Relaxed structures from a DFT study of an adlayer of MoCp on Mo/Si-terminated tetragonal MoSi2(110)

They can include metastable forms and reference structures, such as a clean host or a free molecule. Learned potentials proposed many of the starting structures, and made any amorphous part.

A slab (C25H25Mo33Si56), relaxed in rev-vdW-DF2 with the first 42 atoms held:
139
Lattice="12.0174 0 0 -6.0044 10.4182 0 0 0 27.5" pbc="T T F"
Si 10.746 0.245 6
Mo 8.155 0.744 6
Si 5.564 1.243 6
Si 3.021 1.733 6
Mo 0.43 2.232 6
Si 9.857 2.732 6
Si 7.314 3.222 6
Mo 4.723 3.721 6
Si 2.132 4.22 6
Si -0.411 4.71 6
Mo -3.002 5.209 6
Si 6.424 5.708 6
Si 3.881 6.198 6
Mo 1.29 6.697 6
Si -1.301 7.197 6
Si -3.844 7.686 6
Mo 5.583 8.186 6
Si 2.992 8.685 6
Si 0.449 9.175 6
Mo -2.142 9.674 6
Si -4.733 10.173 6
Mo 0 0 8.273
Si 9.426 0.499 8.273
Si 6.884 0.989 8.273
Mo 4.293 1.488 8.273
Si 1.702 1.988 8.273
Si -0.841 2.477 8.273
Mo 8.585 2.977 8.273
Si 5.994 3.476 8.273
Si 3.451 3.966 8.273
Mo 0.86 4.465 8.273
Si -1.731 4.964 8.273
Si 7.744 5.454 8.273
Mo 5.153 5.953 8.273
Si 2.562 6.452 8.273
Si 0.019 6.942 8.273
Mo -2.572 7.441 8.273
Si 6.854 7.941 8.273
Si 4.312 8.431 8.273
Mo 1.721 8.93 8.273
Si -0.871 9.429 8.273
Si -3.413 9.919 8.273
Si 10.745 0.256 10.547
Mo 8.161 0.761 10.505
Mo 0.434 2.244 10.524
Mo 1.297 6.677 10.533
Si -1.315 7.194 10.539
Mo 5.575 8.161 10.53
Si 3.004 8.702 10.532
Si 0.448 9.189 10.524
Mo -2.144 9.669 10.537
Si 5.569 1.232 10.569
Si 3.012 1.714 10.559
Si 9.867 2.734 10.591
Si 7.321 3.221 10.552
Mo 4.718 3.718 10.55
Si 2.144 4.213 10.598
Si -0.417 4.7 10.558
Mo 9.016 5.197 10.566
Si 6.424 5.702 10.574
Si 3.869 6.189 10.58
Si -3.858 7.685 10.563
Si -4.74 10.161 10.562
Mo 12.012 0.004 12.705
Si 6.032 3.472 12.744
Si 0.05 6.927 12.673
Mo 1.715 9.006 12.665
Si 9.43 0.497 12.782
Si 6.921 1.012 12.789
Mo 4.291 1.424 12.792
Si 1.665 1.934 12.799
Si -0.783 2.48 12.837
Mo 8.619 2.994 12.785
Si 3.446 3.819 12.839
Mo 0.933 4.462 12.815
Mo 5.103 5.917 12.809
Mo -2.61 7.461 12.768
Si 4.313 8.489 12.791
Si -0.785 9.387 12.818
Si -1.608 4.96 12.912
Si 7.681 5.509 12.889
Si 2.603 6.693 12.854
Si 6.759 7.938 12.879
Si -3.513 9.914 12.918
H 4.642 2.416 14.392
H 8.843 2.26 14.665
H 1.277 4.207 14.671
H 5.861 5.978 14.707
Mo 2.798 5.32 14.795
Mo -2.913 5.521 14.911
Mo -0.868 7.441 14.865
Mo -1.996 9.8 14.892
Mo -3.921 8.207 15.119
C 4.379 1.58 15.163
C 8.871 3.236 15.236
H 1.877 8.699 15.232
C 4.882 5.825 15.256
H 4.067 7.917 15.441
H 6.716 3.672 15.508
C 1.193 6.577 15.581
H 6.482 0.95 15.704
H 2.301 2.248 15.686
C 1.186 8.005 15.726
H -0.964 3.355 15.773
C 7.725 3.836 15.85
C 4.074 6.894 15.8
C 5.461 1.153 16.034
C 3.26 1.868 16.037
C -1.987 3.666 15.976
H 5.035 3.662 15.967
C 4.597 4.645 16.052
H 5.323 9.158 16.257
H 1.312 0.461 16.486
C 0.183 6.106 16.48
H -0.034 5.058 16.638
C 6.315 8.904 16.61
C 0.213 8.394 16.701
C -4.639 9.826 16.733
C 8.152 4.609 16.946
C 3.373 6.378 16.925
C -2.447 4.508 17.028
C 6.778 7.633 17.048
C 3.672 5.009 17.064
H 6.191 6.725 17.092
H 0.056 9.393 17.087
C -0.411 7.2 17.166
C -3.495 9.125 17.226
C 5.002 1.212 17.361
C 3.653 1.654 17.358
C -3.877 7.762 17.421
H -2.548 9.562 17.532
H 7.505 5.156 17.624
H 2.682 6.932 17.553
H 3.242 4.329 17.793
H -1.827 4.971 17.791
H -3.259 6.99 17.858
H -1.181 7.151 17.932
H 5.577 0.943 18.248
H 3.017 1.74 18.239

A slab (C30H30Mo34Si56), relaxed in rev-vdW-DF2 with the first 42 atoms held:
150
Lattice="12.0174 0 0 -6.0044 10.4182 0 0 0 27.5" pbc="T T F"
Si 10.746 0.245 6
Mo 8.155 0.744 6
Si 5.564 1.243 6
Si 3.021 1.733 6
Mo 0.43 2.232 6
Si 9.857 2.732 6
Si 7.314 3.222 6
Mo 4.723 3.721 6
Si 2.132 4.22 6
Si -0.411 4.71 6
Mo -3.002 5.209 6
Si 6.424 5.708 6
Si 3.881 6.198 6
Mo 1.29 6.697 6
Si -1.301 7.197 6
Si -3.844 7.686 6
Mo 5.583 8.186 6
Si 2.992 8.685 6
Si 0.449 9.175 6
Mo -2.142 9.674 6
Si -4.733 10.173 6
Mo 0 0 8.273
Si 9.426 0.499 8.273
Si 6.884 0.989 8.273
Mo 4.293 1.488 8.273
Si 1.702 1.988 8.273
Si -0.841 2.477 8.273
Mo 8.585 2.977 8.273
Si 5.994 3.476 8.273
Si 3.451 3.966 8.273
Mo 0.86 4.465 8.273
Si -1.731 4.964 8.273
Si 7.744 5.454 8.273
Mo 5.153 5.953 8.273
Si 2.562 6.452 8.273
Si 0.019 6.942 8.273
Mo -2.572 7.441 8.273
Si 6.854 7.941 8.273
Si 4.312 8.431 8.273
Mo 1.721 8.93 8.273
Si -0.871 9.429 8.273
Si -3.413 9.919 8.273
Mo 8.157 0.756 10.538
Mo 0.441 2.242 10.55
Mo 4.719 3.697 10.514
Mo 9.016 5.189 10.532
Si 6.431 5.689 10.508
Si 3.879 6.201 10.519
Mo 1.294 6.706 10.546
Si -3.836 7.682 10.52
Mo 5.582 8.206 10.521
Si 0.439 9.175 10.534
Mo -2.154 9.706 10.548
Si 10.731 0.26 10.575
Si 5.555 1.244 10.579
Si 3.003 1.734 10.626
Si 9.871 2.745 10.572
Si 7.304 3.213 10.567
Si 2.15 4.223 10.551
Si -0.412 4.731 10.571
Si -1.297 7.198 10.577
Si 3.001 8.7 10.563
Si -4.742 10.198 10.572
Mo 5.188 5.931 12.639
Mo 0.897 4.566 12.743
Si 7.665 5.438 12.748
Mo -2.583 7.448 12.729
Si 6.87 7.889 12.707
Mo 1.758 8.946 12.746
Mo 11.977 0.019 12.82
Si 6.872 0.997 12.783
Si -0.829 2.516 12.787
Mo 8.61 3.018 12.783
Si 5.947 3.421 12.813
Si 3.489 3.959 12.796
Si 2.717 6.428 12.801
Si 4.349 8.34 12.832
Si -0.855 9.386 12.783
Si -3.528 9.784 12.846
Si 9.434 0.574 12.901
Mo 4.245 1.435 12.9
Si -1.62 5.047 12.873
Si -0.014 7.035 12.907
Si 1.669 2.111 12.954
H 8.715 2.182 14.527
H 0.618 4.089 14.584
H 5.767 5.47 14.705
H -3.838 7.148 14.79
Mo 1.58 7.144 14.83
Mo 8.933 5.315 14.866
Mo 5.984 8.59 14.904
Mo 3.552 9.479 14.922
Mo -2.097 9.957 14.895
Mo 1.769 0.587 15.004
C 8.745 3.193 15.091
C 1.006 5.05 15.079
C 6.026 6.344 15.325
H 3.201 4.593 15.385
H 7.191 0.781 15.487
H -1.059 3.299 15.53
H 6.564 3.525 15.601
C 7.374 6.817 15.597
C 2.315 5.144 15.704
H -0.976 5.966 15.698
C -2.065 3.604 15.792
C 7.612 3.713 15.836
C 0.099 5.85 15.885
H -1.33 8.121 15.874
C 7.885 0.2 16.086
H 5.471 0.401 16.068
H 1.258 3.416 16.258
C 5.178 6.852 16.338
H 0.85 8.649 16.282
H 4.125 6.641 16.39
C 1.798 9.213 16.361
H -0.714 1.613 16.465
C 1.374 2.391 16.545
C 9.06 0.697 16.681
C 0.324 1.469 16.72
H 9.365 1.73 16.721
C 7.288 7.662 16.746
C -1.36 8.788 16.764
C 2.597 1.774 16.934
H 3.575 2.247 16.946
C 2.148 5.831 16.934
C -0.894 10.146 16.876
C -2.479 4.332 16.955
C 8.126 4.402 16.967
C 0.819 6.28 17.035
C 0.892 0.271 17.21
C 5.952 7.647 17.214
H -3.89 8.193 17.184
C 2.925 8.894 17.184
C 3.71 10.047 17.343
C 2.286 0.459 17.369
H -5.65 9.817 17.528
H 3.122 7.937 17.643
H -1.817 4.794 17.685
H 7.535 4.959 17.691
H 2.911 5.971 17.695
H 0.422 6.917 17.823
H -3.061 10.166 17.851
H 4.595 10.148 17.956
H 5.576 8.141 18.107
C -1.566 8.316 18.083
C 5.218 0.048 18.236
H -1.929 7.323 18.349
H 5.524 1.013 18.638
C -1.194 9.337 18.979
H -1.263 9.283 20.064

A slab (C30H30Mo34Si56), relaxed in rev-vdW-DF2 with the first 42 atoms held:
150
Lattice="12.0174 0 0 -6.0044 10.4182 0 0 0 27.5" pbc="T T F"
Si 10.746 0.245 6
Mo 8.155 0.744 6
Si 5.564 1.243 6
Si 3.021 1.733 6
Mo 0.43 2.232 6
Si 9.857 2.732 6
Si 7.314 3.222 6
Mo 4.723 3.721 6
Si 2.132 4.22 6
Si -0.411 4.71 6
Mo -3.002 5.209 6
Si 6.424 5.708 6
Si 3.881 6.198 6
Mo 1.29 6.697 6
Si -1.301 7.197 6
Si -3.844 7.686 6
Mo 5.583 8.186 6
Si 2.992 8.685 6
Si 0.449 9.175 6
Mo -2.142 9.674 6
Si -4.733 10.173 6
Mo 0 0 8.273
Si 9.426 0.499 8.273
Si 6.884 0.989 8.273
Mo 4.293 1.488 8.273
Si 1.702 1.988 8.273
Si -0.841 2.477 8.273
Mo 8.585 2.977 8.273
Si 5.994 3.476 8.273
Si 3.451 3.966 8.273
Mo 0.86 4.465 8.273
Si -1.731 4.964 8.273
Si 7.744 5.454 8.273
Mo 5.153 5.953 8.273
Si 2.562 6.452 8.273
Si 0.019 6.942 8.273
Mo -2.572 7.441 8.273
Si 6.854 7.941 8.273
Si 4.312 8.431 8.273
Mo 1.721 8.93 8.273
Si -0.871 9.429 8.273
Si -3.413 9.919 8.273
Mo 8.156 0.753 10.537
Mo 4.719 3.704 10.506
Mo -2.999 5.203 10.539
Si 6.426 5.693 10.511
Si 3.874 6.201 10.523
Si -3.842 7.677 10.518
Mo 5.578 8.212 10.521
Si 0.444 9.163 10.533
Mo -2.15 9.673 10.543
Si -4.752 10.191 10.547
Si 10.727 0.267 10.582
Si 5.549 1.243 10.571
Si 3.016 1.728 10.626
Mo 0.448 2.237 10.552
Si 9.874 2.751 10.57
Si 7.302 3.219 10.559
Si 2.148 4.22 10.558
Si -0.41 4.727 10.581
Mo 1.296 6.702 10.558
Si -1.285 7.193 10.58
Si 3.002 8.701 10.568
Mo 5.172 5.946 12.637
Si 6.863 7.891 12.713
Mo 11.974 0.028 12.819
Si 6.87 1.018 12.758
Mo 4.25 1.432 12.84
Si -0.831 2.534 12.798
Mo 8.589 3.03 12.762
Si 5.935 3.431 12.805
Si 3.493 3.958 12.791
Mo 0.915 4.538 12.758
Si 7.624 5.435 12.762
Si 2.699 6.448 12.826
Mo -2.584 7.477 12.786
Si 4.352 8.357 12.848
Mo 1.77 8.962 12.762
Si -0.792 9.458 12.8
Si -3.527 9.816 12.751
Si 9.45 0.619 12.888
Si 1.665 2.06 12.936
Si -1.614 5.04 12.928
Si -0.008 7.022 12.927
H 8.547 2.199 14.499
H 0.989 3.964 14.623
H 5.652 5.554 14.78
Mo -2.239 9.204 14.843
Mo 2.088 0.51 14.949
Mo 8.869 5.338 14.875
Mo 1.55 7.15 14.876
H -3.936 7.164 14.858
Mo 6 8.664 14.888
Mo 3.514 9.547 14.895
C 8.627 3.213 15.055
C 1.187 4.973 15.125
H 3.435 4.943 15.428
C 5.927 6.425 15.395
H 7.008 0.68 15.525
H -1.183 3.192 15.464
H 6.467 3.619 15.592
H -0.888 5.615 15.649
C 7.277 6.874 15.664
H 2.999 3.243 15.776
C 9.855 3.564 15.75
C 7.523 3.767 15.816
C 2.457 5.284 15.757
C 0.173 5.649 15.893
H -1.666 7.367 15.92
C 7.786 0.178 16.098
H -0.522 9.879 16.122
H 0.36 2.729 16.236
C 2.576 2.389 16.27
C 5.071 7.038 16.339
H 4.011 6.883 16.355
H 0.943 8.543 16.388
C 1.843 9.192 16.396
C 1.202 2.103 16.495
C 8.934 0.783 16.654
H 9.182 1.828 16.669
C 3.353 1.337 16.805
H 4.436 1.321 16.841
C 7.184 7.791 16.761
C -1.719 8.072 16.784
C 9.489 4.286 16.927
C -0.932 9.259 16.936
C 8.081 4.423 16.951
C 2.168 5.962 16.972
C 0.786 6.221 17.035
C 1.13 0.823 17.099
C 5.845 7.871 17.185
H -4 8.3 17.212
C 2.993 8.997 17.222
C 2.465 0.357 17.315
C 3.679 10.211 17.333
H 0.229 0.308 17.395
H -1.838 4.714 17.651
H 7.519 4.99 17.691
H 2.884 6.219 17.746
H 3.265 8.078 17.715
H 0.279 6.798 17.808
H -3.252 9.892 17.875
H 4.566 10.4 17.925
H 5.489 8.453 18.029
C -2.052 7.632 18.102
H -2.626 6.743 18.349
C -0.805 9.546 18.294
H -0.304 10.415 18.719
C -1.489 8.528 19.014
H -1.585 8.476 20.098

A slab (C30H30Mo34Si56), relaxed in rev-vdW-DF2 with the first 42 atoms held:
150
Lattice="12.0174 0 0 -6.0044 10.4182 0 0 0 27.5" pbc="T T F"
Si 10.746 0.245 6
Mo 8.155 0.744 6
Si 5.564 1.243 6
Si 3.021 1.733 6
Mo 0.43 2.232 6
Si 9.857 2.732 6
Si 7.314 3.222 6
Mo 4.723 3.721 6
Si 2.132 4.22 6
Si -0.411 4.71 6
Mo -3.002 5.209 6
Si 6.424 5.708 6
Si 3.881 6.198 6
Mo 1.29 6.697 6
Si -1.301 7.197 6
Si -3.844 7.686 6
Mo 5.583 8.186 6
Si 2.992 8.685 6
Si 0.449 9.175 6
Mo -2.142 9.674 6
Si -4.733 10.173 6
Mo 0 0 8.273
Si 9.426 0.499 8.273
Si 6.884 0.989 8.273
Mo 4.293 1.488 8.273
Si 1.702 1.988 8.273
Si -0.841 2.477 8.273
Mo 8.585 2.977 8.273
Si 5.994 3.476 8.273
Si 3.451 3.966 8.273
Mo 0.86 4.465 8.273
Si -1.731 4.964 8.273
Si 7.744 5.454 8.273
Mo 5.153 5.953 8.273
Si 2.562 6.452 8.273
Si 0.019 6.942 8.273
Mo -2.572 7.441 8.273
Si 6.854 7.941 8.273
Si 4.312 8.431 8.273
Mo 1.721 8.93 8.273
Si -0.871 9.429 8.273
Si -3.413 9.919 8.273
Mo 8.157 0.757 10.538
Mo 0.441 2.242 10.55
Mo 4.719 3.697 10.514
Mo 9.017 5.189 10.532
Si 6.431 5.689 10.508
Si 3.88 6.201 10.519
Mo 1.295 6.707 10.546
Si -3.836 7.682 10.52
Mo 5.583 8.206 10.521
Si 0.44 9.176 10.533
Mo -2.153 9.706 10.548
Si 10.731 0.26 10.575
Si 5.555 1.244 10.579
Si 3.003 1.735 10.626
Si 9.871 2.745 10.572
Si 7.304 3.213 10.568
Si 2.15 4.223 10.551
Si -0.412 4.731 10.571
Si -1.297 7.199 10.577
Si 3.002 8.7 10.564
Si -4.742 10.198 10.572
Mo 5.188 5.931 12.639
Mo 0.898 4.567 12.742
Si 7.665 5.438 12.748
Mo -2.582 7.448 12.729
Si 6.87 7.888 12.707
Mo 1.758 8.946 12.745
Mo 11.977 0.02 12.82
Si 6.872 0.997 12.783
Si -0.828 2.516 12.787
Mo 8.611 3.018 12.783
Si 5.947 3.422 12.814
Si 3.49 3.959 12.796
Si 2.717 6.428 12.801
Si 4.35 8.34 12.832
Si -0.854 9.386 12.782
Si -3.529 9.784 12.847
Si 9.435 0.573 12.902
Mo 4.246 1.435 12.899
Si -1.62 5.047 12.872
Si -0.013 7.036 12.906
Si 1.669 2.112 12.955
H 8.72 2.182 14.528
H 0.615 4.095 14.583
H 5.771 5.473 14.709
H -3.832 7.149 14.79
Mo 1.583 7.147 14.829
Mo 8.935 5.316 14.866
Mo 5.989 8.592 14.905
Mo 3.556 9.478 14.924
Mo -2.093 9.963 14.893
Mo 1.771 0.59 15.004
C 8.749 3.193 15.092
C 1.006 5.054 15.078
C 6.032 6.346 15.33
H 3.2 4.593 15.385
H 7.198 0.781 15.489
H -1.056 3.3 15.532
H 6.567 3.524 15.602
C 7.38 6.82 15.599
C 2.315 5.145 15.704
H -0.975 5.973 15.698
C -2.062 3.605 15.793
C 7.614 3.712 15.838
C 0.1 5.855 15.885
H -1.324 8.137 15.888
H 5.469 0.423 16.045
C 7.891 0.2 16.088
H 1.24 3.419 16.253
C 5.186 6.855 16.344
H 0.853 8.652 16.286
H 4.134 6.643 16.399
C 1.802 9.214 16.364
H -0.717 1.603 16.465
C 1.364 2.395 16.542
C 9.066 0.696 16.683
C 0.322 1.467 16.72
H 9.371 1.729 16.723
C 7.297 7.665 16.747
C -1.347 8.813 16.771
C 2.592 1.788 16.93
H 3.568 2.267 16.938
C 2.149 5.832 16.935
C -0.888 10.175 16.863
C -2.477 4.335 16.956
C 8.129 4.403 16.967
C 0.821 6.283 17.035
C 0.899 0.274 17.214
C 5.962 7.65 17.218
H -3.879 8.197 17.183
C 2.93 8.893 17.186
C 3.716 10.045 17.344
C 2.292 0.472 17.369
H -5.636 9.818 17.535
H 3.126 7.936 17.645
H -1.815 4.798 17.685
H 7.537 4.96 17.691
H 2.912 5.971 17.695
H 0.426 6.92 17.824
H -3.05 10.186 17.852
H 4.602 10.145 17.956
H 5.588 8.144 18.111
C -1.54 8.356 18.096
C 5.232 0.095 18.219
H -1.897 7.365 18.377
H 5.537 1.066 18.606
C -1.167 9.391 18.977
H -1.228 9.349 20.064

A slab (C30H30Mo34Si56), relaxed in rev-vdW-DF2 with the first 42 atoms held:
150
Lattice="12.0174 0 0 -6.0044 10.4182 0 0 0 27.5" pbc="T T F"
Si 10.746 0.245 6
Mo 8.155 0.744 6
Si 5.564 1.243 6
Si 3.021 1.733 6
Mo 0.43 2.232 6
Si 9.857 2.732 6
Si 7.314 3.222 6
Mo 4.723 3.721 6
Si 2.132 4.22 6
Si -0.411 4.71 6
Mo -3.002 5.209 6
Si 6.424 5.708 6
Si 3.881 6.198 6
Mo 1.29 6.697 6
Si -1.301 7.197 6
Si -3.844 7.686 6
Mo 5.583 8.186 6
Si 2.992 8.685 6
Si 0.449 9.175 6
Mo -2.142 9.674 6
Si -4.733 10.173 6
Mo 0 0 8.273
Si 9.426 0.499 8.273
Si 6.884 0.989 8.273
Mo 4.293 1.488 8.273
Si 1.702 1.988 8.273
Si -0.841 2.477 8.273
Mo 8.585 2.977 8.273
Si 5.994 3.476 8.273
Si 3.451 3.966 8.273
Mo 0.86 4.465 8.273
Si -1.731 4.964 8.273
Si 7.744 5.454 8.273
Mo 5.153 5.953 8.273
Si 2.562 6.452 8.273
Si 0.019 6.942 8.273
Mo -2.572 7.441 8.273
Si 6.854 7.941 8.273
Si 4.312 8.431 8.273
Mo 1.721 8.93 8.273
Si -0.871 9.429 8.273
Si -3.413 9.919 8.273
Si 10.748 0.244 10.523
Mo 8.167 0.737 10.533
Si 5.573 1.256 10.532
Si 3.02 1.756 10.502
Mo 0.421 2.235 10.524
Si 7.302 3.241 10.538
Mo 4.726 3.723 10.522
Mo -2.997 5.223 10.539
Mo 5.582 8.171 10.509
Mo -2.133 9.669 10.549
Si -4.734 10.16 10.518
Si 9.859 2.752 10.555
Si 2.15 4.23 10.641
Si -0.428 4.71 10.555
Si 6.41 5.708 10.566
Si 3.865 6.172 10.622
Mo 1.291 6.698 10.566
Si -1.287 7.201 10.578
Si -3.844 7.684 10.567
Si 3.007 8.677 10.555
Si 0.45 9.182 10.561
Mo 0.04 0.018 12.677
Si 6.947 1.107 12.731
Mo 4.339 1.507 12.747
Si 1.767 2.017 12.693
Mo 8.599 2.989 12.743
Si -3.478 9.948 12.741
Si 9.556 0.478 12.8
Si -0.84 2.4 12.83
Si 5.983 3.535 12.842
Mo 0.807 4.491 12.838
Si 7.7 5.466 12.777
Mo 5.128 5.972 12.775
Si 0.05 6.953 12.835
Mo -2.548 7.493 12.792
Si 6.829 7.905 12.786
Si 4.357 8.445 12.777
Mo 1.757 9.025 12.756
Si -1.757 5.013 12.906
Si 2.592 6.578 12.905
Si -0.783 9.417 12.878
Si 3.515 3.828 13.365
H -2.515 6.585 14.543
H 1.7 8.385 14.605
H -5.502 9.812 14.676
H 2.845 1.12 14.77
Mo 5.585 1.077 14.861
Mo 8.346 1.084 14.888
Mo 0.721 2.526 14.895
Mo -1.715 3.457 14.948
Mo 2.101 5.144 14.949
Mo -2.308 9.734 14.923
C 2.017 9.348 15.138
C -2.508 7.555 15.157
C 0.738 0.299 15.272
H 4.237 9.065 15.358
C 2.082 0.771 15.585
H 7.85 5.07 15.592
H -0.303 7.677 15.578
H 7.336 7.861 15.66
C 3.318 9.508 15.743
H 5.838 4.451 15.764
H 4.161 2.488 15.855
C -3.636 8.023 15.919
C -1.311 7.966 15.867
H -0.019 9.847 16.033
C 1.086 10.028 16.027
C 8.61 4.524 16.141
H 10.839 0.642 16.288
C -0.125 0.815 16.272
H 7.665 2.523 16.36
C 8.598 3.118 16.417
C 5.091 2.458 16.474
H 2.05 7.861 16.534
C 5.755 3.749 16.593
H 4.401 6.521 16.626
C -2.229 5.062 16.701
H -1.948 6.101 16.726
C 2.177 6.808 16.684
C 1.969 1.601 16.753
C 3.407 6.108 16.782
C 1.121 5.91 16.974
H 0.068 6.156 16.997
C -1.717 8.684 17.033
C -3.135 8.751 17.026
C 3.146 10.106 17.022
C 7.81 0.049 17.181
C 0.629 1.587 17.182
C 9.753 2.842 17.217
C 3.102 4.773 17.16
H 2.781 2.113 17.251
C 1.7 4.655 17.273
C -1.523 4.024 17.36
H 3.804 4.005 17.432
H 1.183 3.78 17.621
H 9.99 1.89 17.668
H -3.74 9.299 17.747
C 5.071 1.902 17.828
H -1.065 9.113 17.79
H 3.925 10.261 17.763
C 6.165 3.917 17.895
H -0.626 4.157 17.949
H 7.376 0.61 18.008
H 4.612 0.959 18.117
H 0.238 2.082 18.067
H 6.722 4.767 18.288
C 5.752 2.77 18.657
H 5.941 2.62 19.72

A slab (C35H35Mo35Si56), relaxed in rev-vdW-DF2 with the first 42 atoms held:
161
Lattice="12.0174 0 0 -6.0044 10.4182 0 0 0 27.5" pbc="T T F"
Si 10.746 0.245 6
Mo 8.155 0.744 6
Si 5.564 1.243 6
Si 3.021 1.733 6
Mo 0.43 2.232 6
Si 9.857 2.732 6
Si 7.314 3.222 6
Mo 4.723 3.721 6
Si 2.132 4.22 6
Si -0.411 4.71 6
Mo -3.002 5.209 6
Si 6.424 5.708 6
Si 3.881 6.198 6
Mo 1.29 6.697 6
Si -1.301 7.197 6
Si -3.844 7.686 6
Mo 5.583 8.186 6
Si 2.992 8.685 6
Si 0.449 9.175 6
Mo -2.142 9.674 6
Si -4.733 10.173 6
Mo 0 0 8.273
Si 9.426 0.499 8.273
Si 6.884 0.989 8.273
Mo 4.293 1.488 8.273
Si 1.702 1.988 8.273
Si -0.841 2.477 8.273
Mo 8.585 2.977 8.273
Si 5.994 3.476 8.273
Si 3.451 3.966 8.273
Mo 0.86 4.465 8.273
Si -1.731 4.964 8.273
Si 7.744 5.454 8.273
Mo 5.153 5.953 8.273
Si 2.562 6.452 8.273
Si 0.019 6.942 8.273
Mo -2.572 7.441 8.273
Si 6.854 7.941 8.273
Si 4.312 8.431 8.273
Mo 1.721 8.93 8.273
Si -0.871 9.429 8.273
Si -3.413 9.919 8.273
Si 10.74 0.246 10.531
Mo 8.166 0.735 10.528
Si 5.571 1.244 10.548
Si 3.023 1.733 10.522
Mo 0.43 2.238 10.542
Si 9.864 2.749 10.547
Si 7.301 3.223 10.542
Mo 4.711 3.721 10.544
Mo -2.998 5.221 10.514
Si 6.417 5.7 10.534
Mo 1.295 6.706 10.544
Si -3.847 7.684 10.544
Mo 5.572 8.174 10.537
Mo -2.137 9.662 10.547
Si -4.732 10.164 10.528
Si 2.135 4.232 10.615
Si -0.423 4.716 10.581
Si 3.868 6.197 10.607
Si -1.29 7.201 10.555
Si 3.001 8.681 10.583
Si 0.456 9.184 10.577
Mo 0.039 0.017 12.696
Mo 8.619 2.999 12.714
Si 7.705 5.458 12.696
Si 9.504 0.5 12.823
Si 6.893 1.08 12.773
Mo 4.366 1.481 12.77
Si 1.762 2.016 12.763
Si -0.806 2.425 12.82
Mo 0.802 4.481 12.817
Mo 5.148 5.954 12.766
Si -0.003 6.954 12.774
Mo -2.562 7.476 12.759
Si 6.856 7.917 12.757
Mo 1.741 9.002 12.809
Si -3.457 9.974 12.761
Si 6.038 3.49 12.876
Si 3.502 3.845 12.92
Si -1.742 5.014 12.915
Si 2.495 6.569 12.901
Si 4.35 8.475 12.862
Si -0.772 9.452 12.895
H -2.582 6.604 14.485
H -5.56 9.785 14.573
H 1.371 8.383 14.69
H 2.818 1.136 14.805
Mo 2.799 5.195 14.842
Mo 8.049 0.89 14.9
Mo -1.913 3.345 14.904
Mo -2.248 9.76 14.93
Mo 0.673 2.546 14.997
Mo 5.574 1.231 15.104
C -2.544 7.597 15.08
C 0.655 0.303 15.157
Mo 4.288 7.087 15.154
H 4.137 9.185 15.231
C 1.919 9.187 15.306
H 7.353 4.247 15.398
H 0.517 6.213 15.41
H -4.686 8.179 15.385
C 2.011 0.73 15.542
H 5.294 4.167 15.5
H 7.063 6.189 15.45
H -0.373 7.6 15.66
C -3.67 8.18 15.761
C -1.382 7.899 15.883
C 3.247 8.932 15.894
C 8.21 4.008 16.004
C 5.155 5.131 15.989
C 6.136 6.194 16.002
H 0.112 3.974 16.147
H 10.715 0.521 16.205
C -0.248 0.753 16.172
C 0.988 5.841 16.314
C 8.534 2.673 16.406
H 0.041 9.771 16.433
C 1.13 9.831 16.354
C 1.146 4.407 16.505
C 9.196 4.878 16.524
H -2.803 5.956 16.464
H 7.697 1.928 16.58
H 4.251 2.803 16.612
C 1.845 1.508 16.731
C 4.146 5.475 16.945
C 5.732 7.153 16.982
C -1.807 8.586 17.049
C -3.202 8.787 16.954
C 0.492 1.474 17.135
C 5.045 2.255 17.145
H 2.63 2.041 17.246
H 6.254 8.068 17.247
C 3.229 9.496 17.231
C 9.686 2.764 17.254
C -1.916 4.105 17.306
H 3.369 4.824 17.345
C 1.17 6.504 17.535
C 4.488 6.739 17.506
C 1.979 9.997 17.513
H 6.482 3.953 17.635
H 1.114 7.578 17.7
H -3.809 9.347 17.665
H 3.867 0.455 17.85
H 10.118 1.922 17.781
C 6.024 3.016 17.927
C 1.421 4.267 17.933
H -1.063 4.498 17.857
H -1.169 8.929 17.858
H 4.089 9.538 17.9
C 4.668 1.153 18.034
H 0.094 1.984 18.006
H 3.883 7.265 18.238
H 7.662 0.059 18.436
H 1.642 3.353 18.476
C 1.432 5.527 18.523
C 6.284 2.356 19.106
C 5.44 1.196 19.174
H 1.653 5.727 19.572
H 6.993 2.678 19.868
H 5.387 0.493 20.007
